Relaxed structures from a DFT study of one added water molecule (whole or as two hydroxyls) in amorphous In-Ga-Zn oxide (In:Ga:Zn = 2:3:1)

They can include metastable forms and reference structures, such as a clean host or a free molecule. Learned potentials proposed many of the starting structures, and made any amorphous part.

A periodic cell (Ga36H2In24O103Zn12), relaxed in r2SCAN:
177
Lattice="13.1329 0 0 0 13.1329 0 0 0 13.1329" pbc="T T T"
O 3.848 1.976 0.325
O 9.574 3.739 0.259
Ga 9.961 1.897 0.44
Ga 5.015 9.325 0.362
In 7.432 3.683 0.549
In 7.502 7.168 0.522
O 0.462 0.039 0.637
O 12.529 9.155 0.616
O 10.277 11.549 0.623
Ga 3.938 12.335 0.566
Ga 12.816 1.651 0.829
O 11.815 5.298 0.843
Ga 7.075 0.033 0.856
O 3.601 5.152 0.975
In 8.248 10.324 0.96
Zn 2.707 6.849 1.15
In 12.594 7.223 1.084
O 8.216 1.504 1.181
O 4.816 10.945 1.341
O 0.781 3.005 1.419
O 6.541 8.878 1.355
O 1.972 10.674 1.422
O 9.321 6.678 1.467
O 11.167 1.026 1.641
Ga 10.026 4.952 1.697
O 3.802 8.412 1.673
O 5.814 3.218 1.884
O 3.31 0.043 2.084
Ga 4.389 1.653 2.057
O 6.133 6.332 2.133
O 7.452 11.834 2.086
Ga 11.018 12.29 2.123
O 0.993 6.263 2.191
O 5.928 0.666 2.456
O 8.336 4.238 2.505
Zn 13.041 4.475 2.459
In 1.298 12.413 2.461
O 9.341 9.797 2.645
Ga 2.886 9.714 2.671
O 12.498 11.318 2.719
In 4.559 4.725 2.796
Zn 5.408 7.996 2.914
Zn 9.812 7.994 2.901
In 7.25 2.247 3.191
O 3.519 2.795 3.229
O 11.819 8.015 3.174
In 5.621 11.714 3.207
O 11.122 4.812 3.255
O 1.387 8.849 3.473
Ga 12.736 9.636 3.521
O 9.844 12.419 3.556
In 7.521 5.817 3.663
O 0.888 0.869 3.763
O 3.372 6.341 3.837
Ga 1.651 7.005 3.774
Ga 1.829 2.414 3.858
O 4.098 10.273 3.887
O 0.95 3.966 4.055
Ga 8.838 10.825 4.078
O 8.895 2.104 4.34
O 8.831 7.223 4.328
Zn 11.821 6.48 4.42
O 5.774 4.926 4.454
O 7.005 10.671 4.521
Ga 10.086 0.776 4.598
O 1.772 11.655 4.595
O 5.729 7.895 4.825
O 11.439 2.087 4.893
In 10.176 3.795 4.936
O 4.69 12.64 4.896
O 6.139 2.397 5.024
O 0.546 6.481 5.113
O 12.7 10.251 5.345
H 0.442 10.709 5.304
Ga 3.463 11.344 5.413
O 8.304 4.731 5.483
O 9.82 10.325 5.528
Ga 1.372 0.121 5.552
In 4.563 6.219 5.624
Ga 6.076 9.511 5.642
In 4.532 1.367 5.658
O 2.45 1.761 5.67
Ga 1.043 4.802 5.686
O 11.043 5.598 5.909
Ga 6.735 3.849 6.033
Zn 9.251 6.473 6.042
O 10.333 0.117 6.3
O 2.702 4.582 6.5
O 4.436 10.1 6.454
O 13.048 0.358 6.623
In 11.312 11.432 6.588
Ga 11.521 1.65 6.702
O 0.138 3.655 6.871
O 5.682 5.049 6.991
Zn 9.013 9.453 7.024
O 2.603 12.331 6.958
O 3.506 7.2 7.098
O 10.427 3.334 7.177
O 7.059 9.434 7.2
Zn 1.88 2.783 7.319
O 7.459 2.648 7.447
O 9.393 7.656 7.465
Ga 3.66 8.928 7.594
O 4.758 1.329 7.724
In 11.913 4.945 7.773
O 0.527 6.313 7.988
O 1.892 9.286 7.992
Zn 1.524 11.157 8.146
Ga 8.944 3.423 8.248
In 2.609 5.697 8.312
O 10.139 10.622 8.255
O 12.729 11.507 8.323
O 11.535 1.314 8.488
Ga 13.03 0.241 8.64
O 8.299 5.103 8.608
H 9.562 11.321 8.587
Ga 6.241 1.897 8.654
Ga 0.803 7.99 8.695
O 1.432 1.436 8.773
In 6.255 5.517 8.901
Ga 6.607 9.018 8.919
In 3.431 0.267 8.956
Ga 9.02 6.76 8.997
O 4.754 8.939 9.098
O 10.831 5.901 9.212
O 2.45 3.79 9.295
O 7.174 7.339 9.428
O 5.858 3.524 9.491
O 12.492 8.692 9.551
O 4.322 5.838 9.693
O 4.721 11.903 9.805
O 2.072 12.034 9.832
O 7.033 0.675 9.867
O 9.273 2.725 9.934
O 1.958 7.087 10.008
O 7.549 10.181 10.036
Zn 12.027 10.639 9.952
O 12.534 3.541 10.143
Ga 4.139 3.665 10.111
Ga 1.113 2.753 10.15
Ga 11.453 7.322 10.18
O 4.148 1.728 10.447
O 9.715 7.861 10.391
O 12.536 0.242 10.514
In 11.181 1.859 10.466
In 3.923 7.845 10.66
Ga 8.059 1.763 10.934
Ga 3.483 11.002 10.864
Ga 8.952 9.405 10.983
In 6.377 11.756 11.006
O 10.349 10.649 11.135
O 2.593 9.427 11.167
Ga 1.11 6.514 11.524
O 12.371 6.554 11.572
O 13.113 10.943 11.694
In 1.018 12.909 11.715
O 1.458 1.967 11.751
O 5.09 10.143 11.837
O 9.574 1.027 11.857
O 4.17 4.079 11.883
O 1.204 4.77 12.04
Zn 9.662 12.254 12.006
Ga 5.028 1.726 12.056
O 6.783 2.429 12.088
In 12.229 4.419 12.108
O 2.854 12.049 12.298
O 4.722 7.349 12.48
O 7.798 11.963 12.527
O 11.72 2.415 12.617
O 6.773 5.432 12.704
Ga 4.918 5.52 12.748
O 8.474 8.845 12.662
O 5.501 0.025 12.809
In 1.279 9.719 12.795
Zn 11.553 10.451 12.807
O 1.472 7.567 12.972
In 2.389 3.41 13.111

A periodic cell (Ga36H2In24O103Zn12), relaxed in HSE06:
177
Lattice="13.1329 0 0 0 13.1329 0 0 0 13.1329" pbc="T T T"
O 3.884 2.015 0.324
O 9.569 3.728 0.272
Ga 9.955 1.89 0.439
Ga 5.005 9.322 0.362
In 7.517 7.168 0.53
O 0.465 0.044 0.638
In 7.438 3.684 0.558
O 12.52 9.123 0.572
O 10.274 11.536 0.628
Ga 3.944 12.334 0.561
Ga 12.809 1.649 0.819
O 11.816 5.317 0.835
Ga 7.072 0.032 0.86
O 3.625 5.16 0.989
In 8.239 10.321 0.961
Zn 2.706 6.846 1.141
In 12.608 7.219 1.101
O 8.211 1.495 1.178
O 6.539 8.874 1.329
O 0.762 3.019 1.376
O 1.948 10.664 1.423
O 4.793 10.939 1.351
O 9.324 6.672 1.463
O 11.164 1.012 1.627
Ga 10.036 4.951 1.69
O 3.801 8.411 1.675
O 5.841 3.225 1.904
O 3.302 0.055 2.059
Ga 4.393 1.653 2.052
O 6.156 6.341 2.14
O 7.426 11.823 2.074
Ga 11.012 12.285 2.124
O 0.998 6.271 2.205
O 5.924 0.667 2.467
O 8.354 4.228 2.506
Zn 13.06 4.462 2.462
In 1.298 12.418 2.454
Ga 2.885 9.717 2.662
O 9.304 9.795 2.651
O 12.496 11.312 2.712
In 4.568 4.724 2.803
Zn 5.427 8 2.905
Zn 9.811 7.998 2.896
In 7.241 2.239 3.201
O 3.521 2.811 3.195
O 11.13 4.797 3.246
O 11.823 8.027 3.17
In 5.612 11.715 3.206
O 1.393 8.847 3.479
Ga 12.748 9.64 3.529
In 7.535 5.791 3.645
O 9.841 12.417 3.559
O 0.924 0.871 3.763
Ga 1.665 7.007 3.785
Ga 1.87 2.407 3.886
O 3.377 6.334 3.859
O 4.086 10.289 3.881
O 0.969 3.945 4.058
Ga 8.827 10.829 4.081
O 8.876 2.086 4.346
O 8.822 7.205 4.303
O 5.781 4.947 4.448
Zn 11.835 6.464 4.397
O 6.995 10.697 4.53
Ga 10.075 0.769 4.61
O 1.759 11.655 4.595
O 5.726 7.935 4.822
O 11.413 2.087 4.893
In 10.166 3.788 4.927
O 4.684 12.633 4.894
O 6.115 2.412 5.03
O 0.55 6.46 5.104
O 12.695 10.276 5.342
H 0.428 10.745 5.293
Ga 3.449 11.342 5.408
O 8.306 4.717 5.472
O 9.802 10.331 5.533
Ga 1.387 0.125 5.555
In 4.607 6.265 5.612
In 4.563 1.331 5.698
O 2.49 1.752 5.669
Ga 1.05 4.788 5.682
Ga 6.064 9.543 5.65
O 11.029 5.599 5.882
Ga 6.736 3.854 6.034
Zn 9.246 6.476 6.018
O 10.368 0.107 6.299
O 4.41 10.089 6.447
O 2.676 4.548 6.533
O 13.085 0.42 6.635
In 11.294 11.414 6.595
Ga 11.536 1.663 6.702
O 0.114 3.659 6.86
O 2.6 12.328 6.948
O 5.706 5.085 6.972
Zn 8.988 9.458 7.029
O 3.504 7.19 7.084
O 10.422 3.343 7.171
O 7.034 9.463 7.213
Zn 1.858 2.774 7.317
O 7.453 2.659 7.456
O 9.341 7.651 7.45
Ga 3.649 8.914 7.592
O 4.777 1.289 7.748
In 11.905 4.972 7.725
O 0.533 6.315 7.982
O 1.888 9.279 7.999
Zn 1.527 11.159 8.142
O 10.127 10.624 8.248
Ga 8.948 3.425 8.253
In 2.605 5.691 8.304
O 12.726 11.527 8.312
O 11.539 1.326 8.489
Ga 13.035 0.26 8.634
O 8.289 5.091 8.644
H 9.565 11.325 8.586
Ga 6.246 1.901 8.667
Ga 0.799 7.984 8.696
O 1.452 1.441 8.783
In 6.245 5.514 8.892
Ga 6.591 9.011 8.923
In 3.442 0.268 8.989
Ga 9.006 6.755 8.986
O 4.738 8.93 9.099
O 10.83 5.918 9.157
O 2.442 3.806 9.324
O 7.158 7.332 9.408
O 5.829 3.532 9.47
O 12.486 8.678 9.55
O 4.314 5.852 9.668
O 4.727 11.908 9.833
O 2.086 12.03 9.83
O 7.04 0.69 9.876
O 9.284 2.711 9.93
O 1.949 7.086 10.011
Zn 12.044 10.633 9.951
Ga 4.128 3.673 10.122
O 7.539 10.157 10.053
Ga 1.121 2.745 10.163
O 12.547 3.522 10.185
Ga 11.445 7.304 10.168
O 9.708 7.845 10.384
O 12.562 0.264 10.508
O 4.158 1.737 10.459
In 11.192 1.864 10.465
In 3.903 7.832 10.65
Ga 8.073 1.764 10.938
Ga 3.483 11.002 10.88
Ga 8.955 9.389 10.988
In 6.379 11.731 11.015
O 10.345 10.641 11.129
O 2.604 9.426 11.195
Ga 1.1 6.507 11.522
O 12.37 6.515 11.534
O 13.118 10.947 11.697
In 1.018 12.909 11.722
O 1.477 1.961 11.759
O 9.581 1.021 11.855
O 4.16 4.114 11.88
O 5.086 10.163 11.856
Zn 9.651 12.243 12.014
Ga 5.049 1.725 12.058
O 6.796 2.441 12.086
In 12.261 4.403 12.133
O 1.215 4.776 12.068
O 2.854 12.063 12.298
O 4.706 7.352 12.463
O 7.788 11.957 12.526
O 11.711 2.414 12.619
O 6.775 5.439 12.733
O 8.485 8.845 12.672
O 5.504 0.032 12.825
Ga 4.924 5.533 12.757
In 1.266 9.709 12.795
Zn 11.545 10.441 12.799
O 1.46 7.558 12.97
In 2.4 3.406 13.106

A periodic cell (Ga36H2In24O103Zn12), relaxed in r2SCAN:
177
Lattice="13.1329 0 0 0 13.1329 0 0 0 13.1329" pbc="T T T"
O 3.869 1.973 0.314
O 9.582 3.752 0.304
Ga 5.009 9.311 0.318
Ga 9.976 1.902 0.447
O 12.49 9.091 0.455
Ga 3.954 12.34 0.529
O 0.489 0.056 0.639
In 7.446 3.684 0.569
In 7.518 7.168 0.556
O 10.284 11.56 0.622
Ga 12.833 1.663 0.838
Ga 7.099 0.025 0.864
O 11.774 5.365 0.87
In 8.235 10.307 0.922
O 3.644 5.159 0.984
O 8.239 1.495 1.185
Zn 2.706 6.826 1.173
In 12.587 7.273 1.224
O 6.534 8.879 1.316
O 4.829 10.941 1.292
O 0.767 3.051 1.396
O 1.981 10.67 1.389
O 11.191 1.024 1.63
O 9.217 6.666 1.733
O 3.795 8.411 1.657
Ga 10.033 4.95 1.754
O 5.834 3.208 1.888
Ga 4.412 1.654 2.047
O 3.358 0.024 2.075
O 7.474 11.816 2.107
Ga 11.064 12.278 2.124
O 1.002 6.26 2.227
O 6.177 6.332 2.153
O 5.956 0.667 2.446
Zn 13.045 4.486 2.49
In 1.309 12.41 2.457
O 8.341 4.218 2.564
O 9.254 9.766 2.634
Ga 2.862 9.704 2.661
In 4.606 4.721 2.806
O 12.513 11.304 2.777
Zn 5.38 7.986 2.867
Zn 9.839 8.044 3.079
In 7.282 2.249 3.205
O 3.529 2.801 3.205
O 11.834 8.027 3.236
In 5.537 11.748 3.162
O 11.139 4.802 3.296
O 1.397 8.842 3.498
O 9.831 12.438 3.504
O 0.868 0.909 3.722
In 7.589 5.885 3.684
O 3.382 6.308 3.83
Ga 1.676 7.009 3.805
Ga 12.792 9.706 3.805
Ga 1.847 2.423 3.865
O 4.077 10.27 3.88
Ga 8.678 10.942 3.929
O 0.963 3.972 4.072
O 8.894 2.059 4.401
O 6.866 10.668 4.445
O 5.834 4.951 4.457
Zn 11.868 6.532 4.52
O 1.774 11.709 4.5
Ga 10.091 0.723 4.621
O 8.783 7.372 4.605
O 5.663 7.888 4.767
O 11.447 2.021 4.906
In 10.227 3.74 4.939
O 4.662 12.646 4.891
O 6.129 2.403 5.01
O 0.594 6.487 5.161
Ga 3.391 11.375 5.385
Ga 1.325 0.114 5.508
O 8.344 4.711 5.45
Ga 5.866 9.548 5.535
O 9.503 10.397 5.477
O 2.454 1.76 5.65
In 4.553 6.204 5.624
O 12.522 9.983 5.551
In 4.528 1.368 5.657
Ga 1.081 4.799 5.705
Ga 6.741 3.853 6.004
O 11.102 5.557 5.954
Zn 8.61 8.836 6.051
Zn 9.31 6.257 6.236
O 10.4 -0.001 6.293
O 2.746 4.582 6.502
O 4.332 10.135 6.452
In 11.218 11.223 6.472
O 13.12 0.477 6.681
Ga 11.529 1.574 6.715
O 0.18 3.654 6.885
O 2.543 12.336 6.921
O 5.693 5.044 6.978
O 6.945 9.234 7.024
O 3.507 7.207 7.099
O 10.447 3.303 7.172
Zn 1.873 2.728 7.313
O 7.457 2.651 7.436
O 9.457 7.759 7.45
Ga 3.639 8.933 7.612
O 4.753 1.329 7.724
In 11.967 4.878 7.851
O 0.543 6.292 8.031
H 10.024 9.181 7.959
O 1.891 9.294 8.05
Zn 1.423 11.156 8.049
Ga 8.951 3.415 8.226
O 10.204 10.146 8.215
In 2.633 5.691 8.319
O 12.63 11.523 8.323
O 8.349 5.161 8.405
H 9.331 10.526 8.403
O 11.488 1.295 8.512
Ga 13.005 0.239 8.654
Ga 6.238 1.896 8.652
Ga 0.818 7.977 8.714
O 1.437 1.442 8.811
Ga 6.643 8.993 8.809
In 3.406 0.262 8.939
In 6.289 5.516 8.871
Ga 9.049 6.795 8.976
O 4.793 8.94 9.073
O 10.826 5.933 9.178
O 2.48 3.798 9.309
O 7.218 7.333 9.391
O 5.904 3.536 9.497
O 12.522 8.689 9.589
O 4.367 5.847 9.683
O 4.723 11.912 9.777
O 2.051 12.005 9.783
O 7.049 0.686 9.864
O 9.265 2.793 9.943
O 7.603 10.174 9.924
O 1.994 7.082 10.027
Zn 12.134 10.651 10.005
O 12.548 3.57 10.135
Ga 4.174 3.675 10.114
Ga 1.132 2.776 10.162
Ga 11.478 7.314 10.196
O 4.187 1.736 10.431
O 9.742 7.878 10.373
O 12.548 0.272 10.535
In 11.187 1.89 10.474
In 3.957 7.859 10.646
Ga 3.469 11.008 10.819
Ga 8.065 1.79 10.925
Ga 8.962 9.411 10.974
In 6.389 11.74 10.967
O 10.35 10.673 11.096
O 2.616 9.428 11.182
Ga 1.132 6.519 11.545
O 12.397 6.508 11.541
O 0.003 10.978 11.717
In 1.04 12.936 11.714
O 9.579 1.048 11.849
O 1.474 1.988 11.763
O 5.115 10.138 11.793
O 4.194 4.095 11.884
Ga 5.053 1.721 12.048
Zn 9.671 12.271 11.993
O 6.8 2.443 12.095
O 1.228 4.772 12.058
In 12.261 4.434 12.162
O 2.89 12.097 12.244
O 4.763 7.364 12.467
O 7.807 11.927 12.512
O 11.726 2.437 12.621
O 8.5 8.812 12.642
O 6.804 5.439 12.721
Ga 4.944 5.534 12.745
O 5.538 0.026 12.802
In 1.272 9.691 12.787
Zn 11.542 10.473 12.792
O 1.499 7.557 12.995
In 2.418 3.42 13.12

A periodic cell (Ga36H2In24O103Zn12), relaxed in HSE06:
177
Lattice="13.1329 0 0 0 13.1329 0 0 0 13.1329" pbc="T T T"
O 3.906 2.016 0.314
O 9.575 3.744 0.322
Ga 5 9.308 0.314
Ga 9.971 1.897 0.446
O 12.485 9.055 0.416
Ga 3.962 12.34 0.523
O 0.491 0.063 0.641
In 7.452 3.689 0.58
In 7.537 7.171 0.571
O 10.285 11.547 0.626
Ga 12.825 1.662 0.832
Ga 7.096 0.029 0.869
O 11.776 5.377 0.866
In 8.223 10.309 0.919
O 3.67 5.174 1
O 8.233 1.493 1.183
Zn 2.701 6.825 1.166
In 12.587 7.27 1.239
O 6.532 8.879 1.291
O 4.807 10.936 1.3
O 0.754 3.06 1.36
O 1.959 10.66 1.386
O 11.186 1.013 1.619
O 9.234 6.665 1.724
O 3.794 8.412 1.659
Ga 10.043 4.949 1.753
O 5.859 3.22 1.907
O 3.35 0.039 2.047
Ga 4.415 1.656 2.043
O 7.454 11.812 2.094
Ga 11.055 12.276 2.125
O 1.003 6.275 2.239
O 6.205 6.35 2.168
In 1.308 12.415 2.449
O 5.952 0.673 2.459
Zn 13.067 4.475 2.49
O 8.357 4.22 2.573
O 9.217 9.764 2.635
Ga 2.861 9.71 2.651
In 4.612 4.721 2.814
O 12.508 11.303 2.767
Zn 5.394 7.997 2.858
Zn 9.832 8.049 3.075
In 7.268 2.25 3.218
O 3.53 2.816 3.175
O 11.832 8.033 3.229
In 5.531 11.751 3.158
O 11.147 4.784 3.292
O 1.404 8.844 3.506
O 9.824 12.434 3.509
O 0.894 0.911 3.72
In 7.598 5.866 3.68
Ga 1.687 7.014 3.815
Ga 12.8 9.713 3.801
Ga 1.882 2.415 3.884
O 3.385 6.301 3.855
O 4.07 10.282 3.87
Ga 8.669 10.942 3.932
O 0.984 3.955 4.073
O 8.873 2.045 4.404
O 5.838 4.968 4.452
Zn 11.884 6.509 4.493
O 6.858 10.695 4.451
O 1.769 11.712 4.479
Ga 10.069 0.715 4.636
O 8.766 7.366 4.593
O 5.66 7.925 4.764
O 11.415 2.015 4.911
In 10.215 3.731 4.934
O 4.658 12.639 4.886
O 6.104 2.418 5.021
O 0.599 6.467 5.151
Ga 3.378 11.373 5.373
Ga 1.333 0.111 5.505
O 8.345 4.702 5.451
Ga 5.854 9.579 5.539
O 12.505 9.999 5.537
O 9.49 10.394 5.476
O 2.488 1.746 5.645
In 4.594 6.25 5.613
In 4.553 1.332 5.694
Ga 1.09 4.785 5.7
O 11.09 5.554 5.928
Ga 6.739 3.859 6.01
Zn 8.586 8.837 6.051
Zn 9.312 6.266 6.211
O 10.416 13.118 6.294
O 4.305 10.122 6.441
O 2.72 4.542 6.54
In 11.201 11.209 6.468
O 0.007 0.512 6.681
Ga 11.533 1.576 6.717
O 0.157 3.66 6.872
O 2.532 12.326 6.896
O 5.716 5.083 6.961
O 6.927 9.259 7.028
O 3.503 7.194 7.085
O 10.441 3.308 7.169
Zn 1.851 2.719 7.3
O 7.45 2.662 7.447
O 9.432 7.755 7.444
Ga 3.629 8.918 7.606
O 4.768 1.293 7.747
In 11.959 4.906 7.803
H 10.011 9.169 7.946
O 0.548 6.293 8.024
Zn 1.434 11.154 8.048
O 1.888 9.282 8.054
Ga 8.955 3.416 8.231
O 10.2 10.129 8.198
In 2.627 5.683 8.315
O 12.639 11.534 8.324
O 8.337 5.147 8.446
H 9.338 10.517 8.406
O 11.495 1.298 8.513
Ga 13.013 0.248 8.649
Ga 6.241 1.903 8.666
Ga 0.814 7.97 8.718
O 1.458 1.445 8.812
Ga 6.63 8.991 8.808
In 6.277 5.517 8.865
In 3.419 0.272 8.981
Ga 9.038 6.789 8.968
O 10.831 5.943 9.134
O 4.78 8.931 9.07
O 2.471 3.816 9.347
O 7.207 7.33 9.367
O 5.875 3.548 9.479
O 12.516 8.671 9.594
O 4.358 5.864 9.66
O 4.735 11.921 9.803
O 2.073 12.006 9.778
O 7.055 0.703 9.874
O 9.279 2.777 9.94
O 7.599 10.154 9.935
O 1.982 7.08 10.031
Zn 12.146 10.641 10.003
Ga 4.163 3.688 10.128
Ga 1.138 2.764 10.17
O 12.56 3.548 10.178
Ga 11.471 7.293 10.19
O 4.199 1.748 10.447
O 9.734 7.855 10.374
O 12.578 0.297 10.53
In 11.199 1.892 10.473
In 3.935 7.848 10.634
Ga 3.475 11.012 10.833
Ga 8.081 1.791 10.932
Ga 8.965 9.393 10.978
In 6.396 11.717 10.971
O 10.347 10.659 11.094
O 2.629 9.431 11.201
Ga 1.121 6.513 11.546
O 12.395 6.47 11.513
O 0.008 10.98 11.721
In 1.04 12.934 11.724
O 9.587 1.041 11.849
O 1.496 1.981 11.768
O 5.113 10.163 11.809
O 4.185 4.138 11.883
Zn 9.663 12.258 12.001
Ga 5.078 1.723 12.052
O 6.816 2.46 12.094
O 1.236 4.781 12.093
In 12.289 4.417 12.184
O 2.893 12.113 12.242
O 4.75 7.375 12.448
O 7.798 11.923 12.509
O 11.716 2.438 12.627
O 8.508 8.814 12.652
O 5.543 0.038 12.82
O 6.806 5.451 12.755
Ga 4.95 5.554 12.756
In 1.262 9.68 12.784
Zn 11.538 10.458 12.79
O 1.496 7.555 12.988
In 2.428 3.416 13.112
